Relaxed point defects in Lu3Al5O12 (Ia-3d)

Each is one defect in a periodic cell, named by the atoms that it adds and removes. Nearby atoms may have rearranged, and its site needn't be the most stable one. Unless it was free, the lattice is the bulk crystal's, which may come from another functional.

One interstitial Ag atom (AgAl20Lu12O48, charge +2, atomic moments summing to 0.9 μB), loosely relaxed in r2SCAN:
81
Lattice="5.9488 5.9488 -5.9488 5.9488 5.9488 5.9488 5.9488 -5.9488 -5.9488" pbc="T T T"
O 11.425 -0.103 -10.015
Ag 10.85 1.63 -9.261
O 13.06 2.388 -8.655
Al 10.281 -0.762 -8.578
O 9.325 0.694 -8.052
Al 11.956 3.046 -7.405
O 8.372 3.323 -7.199
O 7.664 -0.396 -6.459
O 11.329 1.801 -6.34
O 12.546 4.225 -6.291
O 6.492 -4.138 -6.121
Al 9.004 -1.404 -5.987
Al 8.949 4.46 -5.967
Lu 14.844 4.463 -5.963
Lu 8.927 1.481 -5.922
O 6.616 1.812 -5.624
O 7.73 5.588 -5.352
O 10.181 -0.319 -5.308
O 13.633 6.364 -5.319
O 8.47 -2.59 -4.814
O 14.177 2.536 -4.767
O 9.564 3.336 -4.767
Lu 6.331 -2.498 -4.56
Al 5.965 2.978 -4.484
Lu 11.872 2.983 -4.45
O 6.313 -0.428 -4.154
O 12.246 0.665 -4.158
O 11.517 5.342 -4.188
O 15.036 4.625 -3.759
O 8.604 1.219 -3.596
O 9.26 7.149 -3.601
O 7.183 3.561 -3.356
O 4.753 2.407 -3.329
O 13.133 8.316 -3.308
Lu 10.418 -0.001 -2.981
Lu 4.471 0.159 -2.98
Al 14.763 2.944 -3.043
Al 8.954 2.971 -2.989
Lu 7.463 5.852 -2.966
Lu 13.36 5.934 -3.009
Al 10.402 5.959 -2.985
Al 8.996 8.916 -2.978
Al 7.47 0.083 -2.933
O 4.76 -2.296 -2.631
O 10.688 2.326 -2.596
O 13.04 3.559 -2.569
O 8.538 -1.208 -2.413
O 9.3 4.738 -2.364
O 2.602 1.29 -2.255
O 11.536 6.605 -1.804
O 6.321 0.657 -1.748
O 5.772 5.207 -1.655
Lu 11.888 8.903 -1.496
Lu 6.088 2.942 -1.443
Al 11.841 2.945 -1.44
O 3.687 3.673 -1.424
O 8.338 2.631 -1.204
O 9.505 8.571 -1.224
O 4.18 -0.343 -0.648
O 10.109 0.364 -0.569
O 7.756 6.307 -0.643
O 11.254 4.232 -0.368
Al 5.938 0.025 0.013
Lu 2.971 1.443 0.031
Al 8.904 1.505 0.016
Lu 8.95 4.512 -0.04
Al 6.015 5.96 0.04
Al 11.884 6.054 -0.041
Al 8.923 7.442 -0.022
Al 11.865 11.822 0.004
O 11.253 10.036 0.266
O 5.272 1.82 0.351
O 6.661 4.159 0.435
O 10.153 6.365 0.61
O 9.42 2.681 1.242
Al 5.961 2.973 1.501
O 8.577 4.937 2.346
O 4.779 3.597 2.636
Al 8.766 3.27 2.916
Al 7.417 6.067 3.008
O 6.319 5.376 4.185

Si in place of one Al atom (Al19Lu12O48Si, charge +1), loosely relaxed in r2SCAN:
80
Lattice="5.9488 5.9488 -5.9488 5.9488 5.9488 5.9488 5.9488 -5.9488 -5.9488" pbc="T T T"
O 11.554 0.632 -10.108
Al 10.409 0 -8.925
Al 8.921 2.969 -8.911
O 13.125 2.345 -8.564
O 9.276 1.192 -8.291
Al 11.914 2.979 -7.434
O 8.303 3.339 -7.142
O 7.693 -0.363 -6.579
O 6.57 -4.167 -6.311
O 11.295 1.758 -6.326
O 12.485 4.181 -6.265
Lu 8.919 1.481 -5.957
Al 5.952 -5.937 -5.942
Al 8.908 -1.489 -5.947
Al 5.934 -0.022 -5.928
Al 8.929 4.464 -5.94
Lu 14.868 4.467 -5.943
O 6.536 1.767 -5.635
O 10.115 -0.36 -5.342
O 7.743 5.614 -5.308
O 13.643 6.313 -5.32
O 14.252 2.61 -4.757
O 9.562 3.319 -4.76
O 8.336 -2.658 -4.744
Lu 5.949 -2.977 -4.459
Lu 11.906 2.911 -4.465
Al 5.965 2.97 -4.467
O 6.311 -0.628 -4.172
O 12.254 0.613 -4.179
O 11.441 5.403 -4.128
O 8.56 1.194 -3.608
O 15.225 4.757 -3.61
O 9.384 7.108 -3.529
O 4.758 2.367 -3.336
O 7.177 3.601 -3.338
O 13.077 8.282 -3.31
Al 8.937 -2.949 -2.953
Lu 4.468 0.002 -2.974
Al 7.435 0 -2.975
Lu 10.401 -0.001 -2.975
Al 8.938 2.949 -2.998
Al 14.87 2.98 -2.987
Lu 7.438 5.944 -2.971
Si 10.404 5.946 -2.977
Lu 13.411 5.948 -2.975
O 4.757 -2.367 -2.615
O 10.701 2.342 -2.622
O 13.077 3.614 -2.64
O 2.615 1.204 -2.364
O 9.384 4.787 -2.423
O 8.56 -1.194 -2.344
O 6.312 0.631 -1.779
O 5.602 5.319 -1.79
O 11.438 6.495 -1.826
Lu 5.953 2.982 -1.492
Al 11.892 2.981 -1.491
Lu 11.906 8.987 -1.484
O 8.337 2.657 -1.207
O 3.578 3.349 -1.217
O 9.561 8.577 -1.192
O 4.173 -0.356 -0.63
O 10.116 0.361 -0.607
O 7.742 6.285 -0.641
O 11.259 4.164 -0.348
Lu 2.969 1.487 -0.067
Al 5.935 0.022 -0.024
Al 8.909 1.49 -0.003
Al 5.95 5.936 -0.008
Al 8.929 7.433 -0.01
Lu 8.914 4.462 0.06
O 5.312 1.785 0.348
O 6.57 4.168 0.363
O 11.294 10.14 0.375
O 10.121 6.303 0.629
O 9.526 2.601 1.216
Al 5.944 2.969 1.49
O 8.565 4.745 2.361
O 4.752 3.604 2.621
Al 7.435 5.948 2.973
O 6.305 5.336 4.178

Si in place of one Al atom (Al19Lu12O48Si, charge -1), loosely relaxed in r2SCAN:
80
Lattice="5.9488 5.9488 -5.9488 5.9488 5.9488 5.9488 5.9488 -5.9488 -5.9488" pbc="T T T"
O 11.57 0.642 -10.134
Al 10.458 0.006 -8.93
Al 8.917 2.958 -8.902
O 13.079 2.397 -8.524
O 9.301 1.183 -8.288
Al 11.879 2.996 -7.405
O 8.314 3.323 -7.131
O 7.694 -0.353 -6.592
O 6.526 -4.104 -6.362
O 11.271 1.785 -6.285
O 12.494 4.184 -6.259
Al 8.919 -1.473 -5.983
Lu 14.872 4.455 -5.952
Al 5.922 -0.005 -5.897
Lu 8.925 1.486 -5.946
Al 8.931 4.471 -5.94
O 6.547 1.767 -5.621
O 10.121 -0.348 -5.353
O 7.708 5.595 -5.382
O 13.67 6.303 -5.322
O 8.257 -2.534 -4.767
O 14.295 2.613 -4.777
O 9.557 3.34 -4.731
Lu 5.963 -3.004 -4.467
Al 5.969 2.982 -4.477
Lu 11.934 2.963 -4.404
O 6.303 -0.6 -4.152
O 12.272 0.618 -4.184
O 11.492 5.479 -4.192
O 9.152 7.232 -3.711
O 8.539 1.18 -3.628
O 15.278 4.758 -3.607
O 7.178 3.577 -3.353
O 4.789 2.355 -3.335
O 13.08 8.268 -3.298
Al 7.437 -0.013 -2.964
Lu 10.408 -0.014 -2.988
Al 3.037 2.933 -2.984
Al 8.915 2.916 -2.976
Lu 13.444 5.917 -2.983
Lu 7.538 6.028 -3.016
Lu 4.468 -0.023 -2.944
Si 10.841 5.186 -2.667
O 4.737 -2.354 -2.605
O 10.664 2.204 -2.603
O 13.245 3.482 -2.636
O 2.669 1.163 -2.375
O 9.251 4.771 -2.357
O 8.57 -1.197 -2.34
O 6.321 0.613 -1.765
O 5.625 5.336 -1.779
O 11.418 6.502 -1.761
Al 11.833 3.147 -1.574
Lu 5.959 3.013 -1.494
Lu 11.849 8.913 -1.5
O 8.311 2.622 -1.191
O 3.637 3.338 -1.195
O 9.554 8.574 -1.215
O 4.18 -0.36 -0.622
O 10.113 0.339 -0.604
O 7.734 6.304 -0.616
O 11.199 4.168 -0.207
Al 5.935 0.033 -0.001
Al 11.901 0.043 -0.033
Al 8.925 1.478 0.002
Al 5.96 5.957 -0.011
Al 8.942 7.431 -0.028
Lu 2.981 1.503 0.061
Lu 8.892 4.46 0.08
O 5.347 1.804 0.309
O 11.29 10.125 0.345
O 6.569 4.172 0.385
O 10.105 6.315 0.665
O 9.5 2.584 1.233
Al 5.942 2.942 1.495
O 8.548 4.725 2.371
O 4.745 3.596 2.598
Al 2.965 2.96 2.944
Al 7.441 5.958 2.982
O 6.295 5.323 4.156

Si in place of one Al atom (Al19Lu12O48Si, charge +1), relaxed in HSE06:
80
Lattice="5.9488 5.9488 -5.9488 5.9488 5.9488 5.9488 5.9488 -5.9488 -5.9488" pbc="T T T"
O 11.55 0.63 -10.109
Al 10.409 0 -8.924
Al 8.924 2.966 -8.909
O 13.127 2.351 -8.56
O 9.27 1.186 -8.293
Al 11.912 2.977 -7.432
O 8.304 3.34 -7.141
O 7.694 -0.364 -6.574
O 6.569 -4.166 -6.316
O 11.298 1.757 -6.322
O 12.485 4.182 -6.267
Lu 8.92 1.483 -5.96
Al 5.948 -5.934 -5.942
Al 8.91 -1.492 -5.947
Al 5.934 -0.023 -5.923
Al 8.93 4.467 -5.942
Lu 14.869 4.466 -5.939
O 6.535 1.767 -5.633
O 10.112 -0.359 -5.343
O 7.744 5.617 -5.315
O 13.643 6.313 -5.326
O 14.254 2.609 -4.758
O 9.558 3.32 -4.762
O 8.338 -2.657 -4.742
Lu 5.952 -2.986 -4.458
Lu 11.905 2.912 -4.468
Al 5.963 2.971 -4.467
O 6.311 -0.629 -4.168
O 12.256 0.61 -4.18
O 11.438 5.403 -4.129
O 8.563 1.193 -3.605
O 15.219 4.763 -3.607
O 9.384 7.101 -3.521
O 4.761 2.367 -3.334
O 7.178 3.598 -3.34
O 13.077 8.288 -3.307
Al 8.939 -2.949 -2.952
Lu 4.466 0 -2.975
Al 7.437 0 -2.975
Lu 10.407 0 -2.975
Al 8.939 2.949 -2.998
Al 14.873 2.983 -2.99
Lu 7.424 5.949 -2.975
Si 10.412 5.949 -2.975
Lu 13.399 5.949 -2.975
O 4.761 -2.367 -2.616
O 10.702 2.345 -2.627
O 13.077 3.61 -2.643
O 2.617 1.205 -2.365
O 9.385 4.796 -2.43
O 8.563 -1.193 -2.346
O 6.311 0.629 -1.782
O 5.602 5.318 -1.791
O 11.439 6.494 -1.822
Lu 5.952 2.985 -1.492
Al 11.892 2.981 -1.493
Lu 11.905 8.986 -1.482
O 8.338 2.657 -1.209
O 3.575 3.346 -1.218
O 9.557 8.578 -1.188
O 4.171 -0.349 -0.63
O 10.112 0.359 -0.608
O 7.745 6.281 -0.636
O 11.264 4.162 -0.346
Lu 2.968 1.493 -0.062
Al 5.934 0.023 -0.026
Al 8.909 1.492 -0.004
Al 5.948 5.934 -0.009
Al 8.931 7.43 -0.008
Lu 8.917 4.456 0.061
O 5.315 1.787 0.344
O 6.569 4.166 0.365
O 11.297 10.14 0.372
O 10.12 6.298 0.628
O 9.524 2.602 1.216
Al 5.943 2.967 1.492
O 8.566 4.744 2.364
O 4.753 3.603 2.625
Al 7.436 5.949 2.973
O 6.307 5.339 4.178

Si in place of one Al atom (Al19Lu12O48Si, charge -1), relaxed in HSE06:
80
Lattice="5.9488 5.9488 -5.9488 5.9488 5.9488 5.9488 5.9488 -5.9488 -5.9488" pbc="T T T"
O 11.573 0.642 -10.133
Al 10.461 0.007 -8.931
Al 8.916 2.958 -8.9
O 13.075 2.403 -8.521
O 9.301 1.181 -8.292
Al 11.876 3 -7.403
O 8.315 3.322 -7.129
O 7.698 -0.35 -6.593
O 6.523 -4.103 -6.36
O 11.273 1.784 -6.286
O 12.49 4.183 -6.252
Al 8.919 -1.472 -5.985
Lu 14.872 4.453 -5.954
Al 5.921 -0.006 -5.899
Lu 8.924 1.491 -5.944
Al 8.931 4.471 -5.939
O 6.542 1.769 -5.626
O 10.121 -0.345 -5.357
O 7.708 5.595 -5.384
O 13.67 6.298 -5.319
O 8.254 -2.526 -4.77
O 14.294 2.616 -4.78
O 9.554 3.338 -4.733
Lu 5.963 -3.002 -4.467
Al 5.97 2.983 -4.477
Lu 11.928 2.951 -4.406
O 6.302 -0.594 -4.151
O 12.274 0.613 -4.184
O 11.489 5.476 -4.185
O 9.143 7.236 -3.714
O 8.542 1.178 -3.624
O 15.276 4.762 -3.604
O 7.18 3.575 -3.35
O 4.791 2.359 -3.335
O 13.076 8.27 -3.295
Al 7.439 -0.015 -2.963
Lu 10.411 -0.015 -2.988
Al 3.036 2.932 -2.985
Al 8.918 2.914 -2.977
Lu 13.444 5.921 -2.98
Lu 7.541 6.031 -3.015
Lu 4.468 -0.023 -2.943
Si 10.845 5.168 -2.664
O 4.735 -2.355 -2.604
O 10.667 2.202 -2.603
O 13.246 3.478 -2.64
O 2.67 1.161 -2.377
O 9.252 4.776 -2.363
O 8.573 -1.199 -2.343
O 6.321 0.611 -1.766
O 5.627 5.339 -1.78
O 11.418 6.488 -1.767
Al 11.834 3.151 -1.573
Lu 5.961 3.012 -1.494
Lu 11.847 8.916 -1.5
O 8.318 2.624 -1.188
O 3.639 3.34 -1.196
O 9.553 8.576 -1.216
O 4.179 -0.357 -0.618
O 10.11 0.336 -0.598
O 7.737 6.302 -0.615
O 11.2 4.17 -0.203
Al 5.934 0.033 0.001
Al 11.902 0.043 -0.033
Al 8.923 1.476 0.004
Al 5.961 5.956 -0.012
Al 8.942 7.434 -0.03
Lu 2.977 1.508 0.062
Lu 8.895 4.459 0.085
O 5.351 1.804 0.308
O 11.29 10.124 0.345
O 6.57 4.17 0.382
O 10.103 6.316 0.659
O 9.496 2.582 1.235
Al 5.943 2.943 1.493
O 8.549 4.726 2.372
O 4.747 3.595 2.598
Al 2.963 2.956 2.938
Al 7.442 5.957 2.982
O 6.294 5.324 4.155

Si in place of one Al atom (Al19Lu12O48Si, atomic moments summing to 0.6 μB), loosely relaxed in HSE06:
80
Lattice="5.9488 5.9488 -5.9488 5.9488 5.9488 5.9488 5.9488 -5.9488 -5.9488" pbc="T T T"
O 11.565 0.62 -10.131
Al 10.426 -0.004 -8.944
O 13.122 2.347 -8.565
O 9.344 1.217 -8.321
Al 11.911 2.98 -7.435
O 8.326 3.401 -7.172
O 7.669 -0.439 -6.541
O 6.57 -4.166 -6.314
O 11.314 1.763 -6.328
O 12.482 4.188 -6.271
Al 11.882 0.004 -5.964
Lu 8.826 1.481 -6.045
Al 8.916 -1.509 -5.927
Al 5.929 -0.033 -5.909
Al 8.944 4.474 -5.941
Lu 14.88 4.465 -5.926
O 6.512 1.736 -5.546
O 10.106 -0.358 -5.352
O 7.753 5.618 -5.314
O 13.649 6.323 -5.346
O 14.252 2.608 -4.752
O 9.546 3.317 -4.769
O 8.346 -2.676 -4.727
Lu 5.954 -2.992 -4.461
Lu 11.893 2.92 -4.469
Al 5.944 2.981 -4.45
O 6.304 -0.651 -4.158
O 12.258 0.609 -4.183
O 11.436 5.41 -4.119
O 8.556 1.186 -3.589
O 15.221 4.77 -3.597
O 9.373 7.093 -3.523
O 13.111 8.326 -3.397
O 4.743 2.379 -3.318
O 7.171 3.601 -3.332
Al 2.986 -2.971 -2.977
Lu 4.465 0.006 -2.971
Al 7.433 -0.004 -2.974
Lu 10.408 -0.014 -2.984
Al 8.933 2.932 -3.013
Al 14.854 3 -2.982
Lu 7.413 5.946 -2.978
Si 10.396 5.937 -2.976
Lu 13.393 6.042 -2.887
Al 8.948 8.943 -2.938
O 4.768 -2.347 -2.621
O 10.697 2.347 -2.622
O 13.072 3.594 -2.635
O 2.619 1.203 -2.361
O 9.367 4.784 -2.44
O 8.558 -1.199 -2.346
O 6.307 0.633 -1.785
O 5.603 5.318 -1.796
O 11.384 6.492 -1.801
Lu 5.949 2.988 -1.494
Al 11.889 2.981 -1.491
Lu 11.986 8.878 -1.487
O 8.335 2.661 -1.21
O 3.578 3.343 -1.21
O 9.541 8.569 -1.186
O 4.185 -0.338 -0.619
O 10.117 0.36 -0.609
O 7.747 6.28 -0.643
O 11.245 4.159 -0.346
Lu 2.967 1.492 -0.065
Al 5.951 0.03 -0.015
Al 8.914 1.497 -0.007
Al 8.926 7.431 -0.004
Lu 8.912 4.457 0.055
O 5.311 1.793 0.339
O 6.556 4.185 0.342
O 11.306 10.128 0.365
O 10.113 6.297 0.639
O 9.551 2.608 1.202
Al 5.935 2.99 1.47
O 8.575 4.756 2.342
O 4.757 3.589 2.623
Al 7.439 5.949 2.971
O 6.315 5.348 4.17
Al 5.955 5.943 5.935
